Relaxed structures from a DFT study of these cases:
- an O vacancy with added 2 H near the interface of amorphous HfO2 on amorphous In3GaZn2O8
- an O vacancy near the interface of amorphous HfO2 on amorphous In3GaZn2O8

They can include metastable forms and reference structures, such as a clean host or a free molecule. Learned potentials proposed many of the starting structures, and made any amorphous part.

A periodic cell (Ga10H2Hf40In30O159Zn20, charge +3, net moment 1 μB), relaxed in r2SCAN:
261
Lattice="11 0 0 0 11 0 0 0 26.6804" pbc="T T T"
O 4.373 5.714 0.349
In 1.745 9.251 0.313
O 5.112 10.956 0.499
Ga 0.831 4.079 0.75
O 3.493 8.236 0.737
O 10.495 5.372 0.888
In 9.616 1.823 0.957
Zn 5.086 1.834 1.071
O 0.432 7.75 1.126
O 6.993 5.27 1.427
Zn 6.913 7.367 1.448
O 7.441 9.646 1.495
O 8.864 7.325 1.569
In 9.635 9.372 1.814
O 0.562 2.607 1.893
O 0.716 10.177 1.935
O 1.938 5.022 2.008
In 4.862 9.479 1.98
In 1.843 0.943 2.077
In 3.669 6.469 2.13
In 8.88 5.248 2.317
Zn 7.247 0.369 2.362
O 3.561 2.145 2.372
Ga 0.753 6.445 2.425
O 9.259 0.388 2.475
O 6.389 2.219 2.529
Zn 5.93 4.083 2.48
O 9.122 3.182 2.724
O 5.397 7.579 2.768
O 3.143 10.391 2.951
Zn 3.022 3.754 3.308
O 2.14 7.302 3.329
O 4.588 4.98 3.488
O 5.794 10.653 3.56
O 10.526 5.858 3.661
Zn 4.312 0.883 3.757
In 1.587 9.216 3.77
Zn 7.773 2.404 3.931
In 10.966 3.41 3.933
O 10.301 9.05 3.902
O 0.711 1.278 4.196
O 7.899 5.603 4.208
In 9.991 0.099 4.51
In 5.787 6.548 4.65
In 9.264 7.343 4.676
O 1.845 3.8 4.843
O 8.033 0.642 4.896
O 7.301 8.041 4.915
In 6.657 9.891 5.327
O 3.538 1.382 5.398
O 7.057 3.06 5.619
O 9.786 3.65 5.619
O 3.891 6.862 5.745
Ga 8.081 4.626 5.815
O 1.91 9.16 5.833
In 1.573 1.428 6.146
In 2.606 5.242 6.155
O 6.309 5.437 6.324
O 4.77 9.688 6.392
O 10.773 0.087 6.493
O 9.912 7.963 6.551
Ga 3.427 8.407 6.598
Zn 5.471 3.545 6.741
Ga 4.252 0.424 6.79
In 7.638 1.401 6.875
Zn 0.333 9.2 6.942
O 7.518 10.335 7.184
O 5.579 1.541 7.364
O 3.774 4.106 7.406
O 8.793 5.334 7.424
O 1.004 5.561 7.402
In 10.558 4.017 7.616
O 2.738 0.453 7.822
O 0.844 2.339 7.924
Ga 9.127 7.087 7.911
O 9.087 2.288 8.021
Zn 6.472 6.023 8.107
O 2.977 8.091 8.429
In 10.352 0.575 8.511
O 6.348 4.025 8.717
O 7.529 7.575 8.744
Zn 1.375 6.668 8.932
O 0.549 9.738 8.874
In 7.023 9.691 9.055
Zn 5.394 1.323 9.333
Zn 2.155 2.065 9.316
O 10.378 6.994 9.276
In 4.353 4.465 9.389
In 2.66 10 9.367
In 8.027 3.259 9.61
O 4.903 10.394 9.613
O 7.259 1.111 9.674
O 5.311 6.411 9.701
O 9.082 9.973 9.706
O 9.999 4.225 9.791
O 4.016 2.488 9.906
O 2.688 5.591 10.126
Ga 10.529 8.748 10.229
O 10.379 1.201 10.484
In 3.687 7.407 10.534
O 2.318 0.525 10.721
O 1.311 7.814 10.741
Ga 9.724 5.873 10.764
In 6.939 7.095 10.986
O 7.887 5.241 11.08
In 8.501 0.448 11.201
O 1.625 2.978 11.186
O 6.627 9.154 11.177
O 9.12 7.608 11.317
In 10.566 3.029 11.549
Ga 5.095 10.166 11.548
Zn 0.717 0.366 11.726
O 8.441 2.606 11.728
O 3.486 9.148 11.652
In 3.573 1.941 11.91
In 2.063 4.823 11.973
O 10.831 9.655 12.028
O 10.795 5.196 12.201
O 5.479 0.937 12.255
O 4.025 4.031 12.258
O 5.127 6.821 12.42
Zn 7.442 3.962 12.461
In 1.43 8.389 12.735
O 10.82 1.505 13.121
In 9.128 8.704 13.076
O 8.199 10.68 13.117
Ga 4.878 5.231 13.293
O 2.172 6.426 13.459
O 2.664 0.986 13.568
O 5.19 9.934 13.697
O 7.538 7.614 13.821
Zn 5.668 8.098 13.792
O 6.466 4.437 13.921
O 10.687 7.584 13.933
O 1.201 3.863 13.984
Hf 6.334 0.505 14.216
Hf 0.288 5.712 14.233
H 8.64 5.027 14.329
Zn 3.379 10.352 14.342
Zn 9.693 0.507 14.387
Hf 1.239 1.966 14.583
O 2.246 8.771 14.684
O 9.361 5.062 14.979
O 4.205 5.34 15.047
O 5.168 2.005 15.114
O 8.054 0.676 15.374
O 0.404 10.96 15.376
Zn 7.55 6.846 15.473
Hf 3.074 7.045 15.454
O 4.891 7.993 15.649
O 10.403 2.33 15.728
Hf 5.638 3.953 15.849
O 1.292 6.062 15.991
O 2.385 2.325 16.23
O 5.868 10.834 16.192
O 3.088 10.704 16.291
H 10.478 1.632 16.397
O 7.329 2.903 16.494
O 6.729 5.519 16.516
Hf 9.121 3.767 16.671
Hf 1.311 9.789 16.685
Hf 4.26 1.218 16.882
O 7.603 8.024 17.021
Hf 5.739 9.009 17.211
Hf 7.685 0.92 17.319
O 2.537 7.883 17.348
O 4.46 3.486 17.382
O 10.755 8.252 17.385
O 0.118 4.223 17.553
O 9.427 10.781 17.686
Hf 2.026 3.361 17.892
Hf 0.854 6.586 17.949
O 8.748 4.976 18.118
O 9.203 2.228 18.173
O 5.867 1.326 18.314
Hf 9.015 8.857 18.357
O 1.228 10.739 18.449
Hf 7.014 6.135 18.456
O 5.323 7.46 18.484
O 4.467 9.968 18.532
O 7.18 10.077 18.514
O 3.302 1.876 18.684
O 2.232 5.187 18.809
O 0.836 2.223 19.083
Hf 10.454 0.618 19.278
O 6.004 4.8 19.339
Hf 5.186 3.02 19.504
Hf 10.148 3.784 19.493
O 8.345 7.289 19.533
Hf 3.65 8.216 19.497
O 10.726 5.917 19.587
O 1.521 7.714 19.734
O 10.036 9.528 19.971
Hf 2.474 0.716 20.15
Hf 5.894 10.771 20.078
O 6.802 2.422 20.492
O 8.665 4.556 20.632
O 4.483 1.083 20.746
O 9.807 2.022 20.683
O 3.642 6.623 20.743
O 2.679 9.749 20.75
Hf 1.571 5.778 20.783
O 5.061 9.095 20.925
O 0.593 0.223 21.018
O 0.486 4.023 21.09
O 4.252 3.732 21.165
Hf 9.301 6.371 21.206
Hf 0.68 9.106 21.256
O 7.348 10.665 21.382
O 2.258 1.954 21.752
O 0.135 7.006 21.908
Hf 7.529 3.474 21.98
O 8.038 7.627 22.121
Hf 0.258 2.14 22.173
Hf 4.438 5.516 22.311
O 6.443 5.193 22.382
O 2.283 5.647 22.63
Hf 4.14 2.173 22.697
Hf 3.907 9.146 22.667
Hf 8.199 9.545 22.704
O 1.969 8.586 22.84
O 10.225 9.411 22.796
O 8.892 5.351 23.039
O 4.182 0.052 23.125
O 6.209 2.365 23.21
O 8.959 2.606 23.24
O 4.838 7.385 23.293
O 0.586 0.684 23.743
O 4.061 4.054 23.662
O 0.472 3.27 23.839
Hf 7.277 6.588 23.835
Hf 1.372 6.902 23.92
O 8.635 10.933 24.246
O 7.277 8.651 24.287
O 3.219 1.846 24.579
Hf 9.745 4.216 24.566
Hf 7.531 1.696 24.671
Hf 10.506 10.245 24.74
O 6.139 0.194 24.903
O 10.945 5.913 24.917
O 3.777 9.194 24.864
O 5.766 5.785 24.998
O 2.821 6.315 25.104
Hf 4.133 0.124 25.287
Hf 1.188 1.88 25.312
O 0.604 8.51 25.262
O 8.031 3.52 25.431
O 8.437 6.232 25.469
Hf 3.868 4.294 25.64
Hf 4.516 7.375 25.638
Hf 7.27 9.908 26.118
O 10.858 0.542 26.229
O 10.587 3.099 26.185
O 9.285 9.145 26.218
O 5.306 3.105 26.336
O 2.162 3.51 26.292
Zn 6.753 4.65 26.314
Hf 10.034 7.113 26.379
O 2.398 0.301 26.512
O 7.936 0.97 26.616
O 6.071 8.268 26.58

A periodic cell (Ga10H2Hf40In30O159Zn20, charge +2), relaxed in r2SCAN:
261
Lattice="11 0 0 0 11 0 0 0 26.6804" pbc="T T T"
O 4.362 5.719 0.343
In 1.73 9.248 0.293
O 5.079 10.98 0.518
Ga 0.839 4.073 0.742
O 3.48 8.243 0.733
O 10.508 5.379 0.91
In 9.624 1.826 0.951
Zn 5.057 1.854 1.072
O 0.411 7.768 1.132
O 6.99 5.283 1.427
Zn 6.908 7.38 1.437
O 7.433 9.637 1.482
O 8.858 7.328 1.593
In 9.627 9.378 1.804
O 0.56 2.611 1.903
O 0.708 10.19 1.93
O 1.935 5.023 2.007
In 4.851 9.488 1.974
In 1.847 0.947 2.052
In 3.655 6.479 2.118
Zn 7.224 0.398 2.277
In 8.872 5.249 2.324
O 3.55 2.155 2.391
Ga 0.733 6.44 2.412
O 9.238 0.395 2.474
O 6.387 2.243 2.522
Zn 5.914 4.099 2.461
O 9.115 3.184 2.745
O 5.382 7.589 2.763
O 3.13 10.396 2.959
Zn 3.014 3.77 3.32
O 2.12 7.308 3.312
O 4.582 4.995 3.481
O 5.797 10.682 3.537
O 10.514 5.874 3.668
Zn 4.293 0.878 3.773
In 1.563 9.219 3.751
In 10.96 3.42 3.947
O 10.282 9.073 3.899
Zn 7.741 2.404 3.952
O 0.693 1.291 4.205
O 7.885 5.62 4.215
In 9.963 0.124 4.504
In 5.766 6.567 4.65
In 9.239 7.36 4.66
O 1.839 3.838 4.848
O 8.02 0.673 4.937
O 7.279 8.072 4.893
In 6.647 9.928 5.316
O 3.516 1.392 5.407
O 7.039 3.077 5.649
O 9.774 3.66 5.626
O 3.86 6.881 5.733
Ga 8.062 4.64 5.822
O 1.874 9.173 5.813
In 1.553 1.401 6.156
In 2.598 5.251 6.2
O 6.288 5.466 6.329
O 4.74 9.71 6.341
O 10.733 0.109 6.486
O 9.878 7.995 6.529
Ga 3.399 8.432 6.585
Ga 4.23 0.433 6.809
Zn 5.46 3.572 6.801
In 7.61 1.426 6.944
Zn 0.304 9.221 6.938
O 7.467 10.352 7.189
O 5.542 1.563 7.375
O 8.782 5.373 7.402
O 0.983 5.589 7.416
O 3.778 4.166 7.471
In 10.531 4.04 7.632
O 2.702 0.419 7.812
O 0.837 2.359 7.904
Ga 9.101 7.122 7.9
O 9.056 2.342 8.068
Zn 6.432 6.052 8.116
O 2.972 8.107 8.406
In 10.343 0.621 8.507
O 6.331 4.061 8.741
O 7.509 7.599 8.733
O 0.516 9.777 8.841
Zn 1.367 6.71 8.948
In 7.005 9.712 9.075
Zn 2.116 2.075 9.332
O 10.361 7.059 9.25
Zn 5.359 1.31 9.364
In 2.618 9.98 9.399
In 4.342 4.46 9.497
O 7.228 1.129 9.632
O 4.882 10.379 9.59
In 7.988 3.356 9.706
O 5.322 6.413 9.731
O 9.066 10.036 9.686
O 9.999 4.289 9.761
O 3.981 2.469 9.892
O 2.675 5.654 10.132
Ga 10.504 8.812 10.23
O 10.425 1.241 10.466
In 3.716 7.413 10.557
O 2.299 0.535 10.711
Ga 9.757 5.955 10.749
O 1.294 7.932 10.688
In 6.962 7.102 11.024
O 7.964 5.288 11.143
In 8.513 0.555 11.155
O 1.633 3.028 11.162
O 6.6 9.149 11.153
O 9.123 7.697 11.315
In 10.579 3.096 11.515
O 3.465 9.152 11.608
Ga 5.072 10.151 11.553
O 8.45 2.669 11.691
Zn 0.736 0.401 11.774
In 3.517 1.958 11.932
In 2.065 4.879 12.011
O 10.813 9.71 12.033
O 4.042 4.079 12.103
O 10.922 5.32 12.087
O 5.379 0.913 12.235
O 5.222 6.824 12.44
In 1.374 8.374 12.736
Zn 8.069 4.226 12.846
O 8.117 10.794 13.032
O 10.826 1.557 13.083
In 9.111 8.826 13.083
Ga 4.989 5.162 13.2
O 2.217 6.5 13.42
O 2.52 1.002 13.57
O 5.143 9.888 13.665
O 6.45 4.249 13.818
H 9.39 4.295 13.764
O 1.237 3.956 13.923
O 10.666 7.592 13.861
O 7.602 7.738 13.949
Zn 5.725 8.055 13.902
Hf 6.29 0.455 14.197
Zn 9.473 0.997 14.283
Hf 0.069 5.69 14.26
Zn 3.329 10.389 14.318
Hf 1.141 2.131 14.641
O 2.204 8.799 14.698
O 4.256 5.301 14.945
O 5.165 1.966 15.07
Hf 3.062 6.955 15.327
O 8.024 0.523 15.374
O 10.332 2.446 15.541
Zn 8.044 6.733 15.47
O 0.28 10.864 15.537
O 9.638 5.628 15.693
O 4.833 7.974 15.655
Hf 5.745 3.944 15.762
O 1.348 5.998 15.932
H 10.56 0.044 16.182
O 2.388 2.374 16.219
O 5.81 10.779 16.158
O 3.068 10.751 16.28
O 7.436 2.864 16.384
O 6.8 5.507 16.434
Hf 9.242 3.814 16.546
Hf 4.319 1.228 16.844
Hf 1.47 9.637 16.76
O 7.637 7.969 17.005
Hf 5.785 8.941 17.162
Hf 7.763 0.943 17.309
O 4.572 3.425 17.332
O 2.522 7.844 17.319
O 10.781 8.203 17.393
O 0.147 4.164 17.595
O 9.494 10.72 17.626
Hf 2.035 3.318 17.917
Hf 0.819 6.489 17.869
O 9.242 2.136 18.203
O 8.669 4.745 18.223
O 5.925 1.3 18.291
Hf 9.03 8.812 18.323
Hf 7.057 6.053 18.378
O 5.339 7.414 18.453
O 4.495 9.906 18.511
O 7.23 10.062 18.484
O 1.293 10.631 18.487
O 3.348 1.86 18.673
O 2.249 5.164 18.785
O 0.883 2.129 19.093
Hf 10.482 0.573 19.247
O 5.985 4.805 19.341
Hf 5.222 3.004 19.46
Hf 10.086 3.705 19.471
O 8.365 7.222 19.492
Hf 3.683 8.155 19.462
O 10.715 5.866 19.561
O 1.526 7.672 19.716
O 10.033 9.495 19.965
Hf 5.911 10.716 20.027
Hf 2.507 0.666 20.114
O 6.826 2.419 20.483
O 4.517 1.033 20.725
O 9.827 1.948 20.692
O 8.723 4.507 20.735
Hf 1.56 5.744 20.739
O 3.647 6.575 20.725
O 2.712 9.698 20.747
O 5.083 9.043 20.909
O 0.63 0.178 21.009
O 0.516 3.967 21.054
O 4.288 3.689 21.157
Hf 9.301 6.356 21.175
Hf 0.701 9.068 21.21
O 7.343 10.644 21.365
O 2.293 1.911 21.727
O 0.129 6.977 21.893
Hf 7.497 3.455 21.986
Hf 0.305 2.112 22.122
O 8.027 7.617 22.096
Hf 4.431 5.483 22.282
O 6.439 5.184 22.39
O 2.275 5.621 22.605
Hf 3.91 9.124 22.63
Hf 4.152 2.137 22.672
Hf 8.209 9.53 22.675
O 1.968 8.559 22.83
O 10.229 9.395 22.784
O 4.199 0.023 23.12
O 8.891 5.385 23.087
O 6.201 2.337 23.234
O 8.923 2.602 23.255
O 4.828 7.366 23.289
O 4.052 4.027 23.649
O 0.607 0.66 23.734
O 0.459 3.238 23.82
Hf 7.275 6.585 23.823
Hf 1.362 6.876 23.884
O 8.628 10.92 24.247
O 7.285 8.645 24.273
Hf 9.745 4.191 24.541
O 3.218 1.818 24.566
Hf 7.53 1.691 24.681
Hf 10.511 10.235 24.709
O 6.138 0.18 24.924
O 10.938 5.898 24.921
O 3.756 9.182 24.86
O 5.759 5.774 24.996
O 2.813 6.298 25.086
Hf 4.13 0.105 25.279
Hf 1.188 1.872 25.293
O 0.596 8.495 25.252
O 8.051 3.504 25.466
O 8.404 6.258 25.507
Hf 3.874 4.294 25.622
Hf 4.502 7.368 25.616
Hf 7.284 9.884 26.093
O 10.849 0.544 26.212
O 10.603 3.107 26.19
O 9.293 9.139 26.22
O 5.312 3.117 26.341
O 2.175 3.496 26.29
Zn 6.773 4.669 26.304
Hf 10.03 7.103 26.369
O 2.389 0.297 26.517
O 7.932 0.957 26.639
O 6.056 8.273 26.566

A periodic cell (Ga10H2Hf40In30O159Zn20, charge +4), relaxed in r2SCAN:
261
Lattice="11 0 0 0 11 0 0 0 26.6804" pbc="T T T"
O 4.408 5.751 0.348
In 1.746 9.255 0.279
O 5.108 10.996 0.515
Ga 0.857 4.076 0.738
O 3.499 8.271 0.742
In 9.658 1.823 0.936
O 10.526 5.383 0.901
Zn 5.07 1.857 1.091
O 0.441 7.776 1.143
O 7.03 5.301 1.413
Zn 6.934 7.387 1.421
O 7.436 9.663 1.494
O 8.883 7.348 1.613
In 9.644 9.392 1.786
O 0.616 2.606 1.913
O 1.974 5.064 1.947
O 0.728 10.204 1.922
In 1.905 0.945 2.002
In 4.873 9.521 1.975
In 3.665 6.522 2.104
Zn 7.235 0.412 2.299
In 8.908 5.247 2.31
O 9.267 0.402 2.449
O 6.454 2.282 2.449
Zn 5.907 4.127 2.405
Ga 0.757 6.44 2.416
O 3.598 2.137 2.459
O 9.186 3.192 2.745
O 5.403 7.621 2.747
O 3.142 10.403 2.982
Zn 3.033 3.806 3.245
O 2.13 7.302 3.363
O 4.606 5.032 3.463
O 5.775 10.718 3.564
O 10.532 5.884 3.661
In 1.56 9.226 3.721
Zn 4.231 0.859 3.896
Zn 7.757 2.469 3.875
O 10.302 9.089 3.907
In 0.006 3.379 3.965
O 7.927 5.628 4.209
O 0.729 1.272 4.282
In 9.972 0.138 4.464
In 5.779 6.605 4.6
In 9.243 7.374 4.59
O 1.848 3.975 4.731
O 8.017 0.698 4.827
O 7.3 8.098 4.872
In 6.626 9.931 5.304
O 3.567 1.28 5.609
O 7.012 3.13 5.57
O 9.78 3.643 5.646
O 3.869 6.994 5.725
Ga 8.084 4.653 5.805
O 1.856 9.38 5.818
In 2.562 5.372 6.064
In 1.587 1.004 6.221
O 6.345 5.55 6.28
O 10.626 0.016 6.508
O 9.921 7.801 6.521
O 4.822 9.707 6.538
Ga 3.365 8.533 6.59
Zn 5.426 3.631 6.706
In 7.628 1.453 6.752
Zn 0.222 9.149 6.915
Ga 4.34 0.433 7.084
O 7.529 10.392 7.144
O 3.723 4.233 7.317
O 0.989 5.563 7.404
O 5.648 1.659 7.466
O 8.789 5.175 7.539
In 10.676 3.943 7.579
O 0.808 2.182 7.897
Ga 9.149 6.962 7.907
O 2.746 0.269 7.989
Zn 6.189 6.203 8.024
O 8.938 2.264 8.086
O 2.821 8.107 8.335
In 10.247 0.623 8.518
O 6.162 4.191 8.595
O 7.54 7.51 8.662
Zn 1.385 6.718 8.922
In 6.964 9.539 8.941
O 0.3 9.728 8.884
Zn 2.128 1.963 9.309
In 8.048 3.819 9.276
In 4.18 4.511 9.342
O 10.387 7.063 9.314
Zn 5.644 1.72 9.457
In 2.396 9.807 9.549
O 5.412 10.791 9.596
O 5.214 6.476 9.704
O 8.827 10.212 9.72
O 10.079 4.267 9.812
O 3.938 2.518 9.864
O 2.588 5.625 10.163
Ga 10.19 8.852 10.192
O 10.261 1.289 10.502
O 7.151 2.349 10.532
O 2.213 0.509 10.72
Ga 9.738 5.913 10.809
In 3.661 7.354 10.779
O 1.515 7.989 10.772
O 7.905 5.18 11.045
In 6.861 6.983 11.051
O 6.583 9.004 11.093
In 8.334 0.763 11.167
O 1.571 2.982 11.172
O 9.011 7.631 11.274
O 3.66 9.323 11.335
Ga 5.246 10.246 11.443
In 10.558 3.055 11.631
Zn 0.607 0.313 11.661
In 3.507 1.929 11.889
O 10.666 9.616 11.912
In 1.995 4.81 12.034
Zn 7.288 3.604 12.216
O 3.946 4.034 12.194
O 10.798 5.287 12.213
O 5.428 0.964 12.272
O 5.07 6.79 12.453
O 8.795 2.533 12.676
In 1.212 8.36 12.79
O 7.981 10.725 12.932
In 8.966 8.8 13.036
O 0.005 1.268 13.173
Ga 4.86 5.146 13.27
O 2.161 6.473 13.436
O 2.695 1.053 13.628
O 5.15 9.892 13.648
O 6.377 4.233 13.752
O 7.503 7.614 13.832
O 1.102 3.87 13.949
O 10.555 7.627 13.908
Zn 5.667 8.066 13.864
Zn 9.295 1.058 13.999
Hf 6.277 0.444 14.215
Hf 0.142 5.726 14.306
Zn 3.367 10.361 14.318
H 9.958 3.112 14.509
Hf 1.238 1.971 14.642
O 2.183 8.813 14.641
O 4.232 5.325 15.031
O 5.143 1.951 15.093
O 9.446 5.306 15.243
O 8.071 0.453 15.322
O 10.161 2.592 15.306
Zn 7.966 6.649 15.37
Hf 3.053 7.009 15.363
O 4.828 7.992 15.641
O 0.432 0.111 15.699
Hf 5.708 3.891 15.745
O 1.316 6.052 15.965
H 10.564 0.182 16.141
O 2.413 2.366 16.241
O 5.85 10.787 16.183
O 3.099 10.718 16.282
O 7.363 2.764 16.375
O 6.941 5.345 16.444
Hf 9.03 3.858 16.642
Hf 1.479 9.685 16.832
Hf 4.324 1.216 16.889
O 7.644 7.907 16.957
Hf 5.797 8.939 17.164
Hf 7.759 0.872 17.264
O 4.603 3.41 17.343
O 2.547 7.875 17.308
O 10.798 8.206 17.381
O 0.119 4.162 17.545
O 9.506 10.713 17.632
Hf 2.01 3.324 17.916
Hf 0.872 6.531 17.938
O 9.239 2.165 18.113
O 5.938 1.273 18.316
O 8.724 4.854 18.266
Hf 9.036 8.794 18.318
Hf 7.039 6.091 18.384
O 5.346 7.405 18.438
O 4.516 9.903 18.507
O 7.238 10.016 18.457
O 1.322 10.631 18.543
O 3.344 1.873 18.694
O 2.265 5.157 18.787
O 0.861 2.135 19.073
Hf 10.479 0.571 19.263
O 6.016 4.801 19.331
Hf 5.234 3.005 19.477
Hf 10.136 3.714 19.471
O 8.355 7.233 19.497
Hf 3.72 8.168 19.507
O 10.751 5.879 19.572
O 1.571 7.676 19.715
O 10.06 9.476 19.944
Hf 5.93 10.731 20.027
Hf 2.52 0.684 20.154
O 6.843 2.426 20.483
O 4.533 1.036 20.736
O 9.826 1.956 20.66
O 8.762 4.502 20.732
O 3.675 6.568 20.736
Hf 1.595 5.736 20.77
O 2.728 9.713 20.77
O 5.099 9.049 20.913
O 0.622 0.188 21.019
O 0.544 3.959 21.044
O 4.309 3.699 21.169
Hf 9.321 6.358 21.185
Hf 0.715 9.075 21.229
O 7.389 10.643 21.326
O 2.295 1.921 21.75
O 0.16 6.975 21.89
Hf 7.523 3.463 21.983
Hf 0.289 2.11 22.14
O 8.051 7.621 22.095
Hf 4.466 5.49 22.312
O 6.472 5.195 22.385
O 2.301 5.618 22.626
Hf 4.174 2.15 22.686
Hf 3.923 9.139 22.651
Hf 8.227 9.535 22.667
O 1.983 8.565 22.84
O 10.249 9.392 22.778
O 4.232 0.035 23.124
O 8.925 5.395 23.082
O 6.231 2.343 23.228
O 8.976 2.605 23.231
O 4.84 7.382 23.296
O 0.618 0.666 23.728
O 4.085 4.031 23.669
O 0.49 3.248 23.821
Hf 7.307 6.597 23.83
Hf 1.389 6.881 23.901
O 8.658 10.926 24.226
O 7.308 8.657 24.27
Hf 9.774 4.202 24.54
O 3.236 1.817 24.567
Hf 7.567 1.69 24.666
Hf 10.528 10.239 24.708
O 6.166 0.192 24.919
O 10.965 5.902 24.928
O 3.765 9.197 24.868
O 5.785 5.789 24.986
O 2.837 6.31 25.106
Hf 4.16 0.118 25.282
Hf 1.216 1.879 25.285
O 0.61 8.496 25.255
O 8.068 3.515 25.434
O 8.434 6.27 25.508
Hf 3.888 4.32 25.64
Hf 4.534 7.385 25.616
Hf 7.304 9.902 26.097
O 10.887 0.542 26.206
O 10.627 3.109 26.192
O 9.311 9.15 26.224
O 2.2 3.49 26.296
Zn 6.794 4.67 26.294
O 5.314 3.15 26.383
Hf 10.058 7.108 26.375
O 2.423 0.311 26.532
O 7.974 0.962 26.613
O 6.081 8.29 26.563
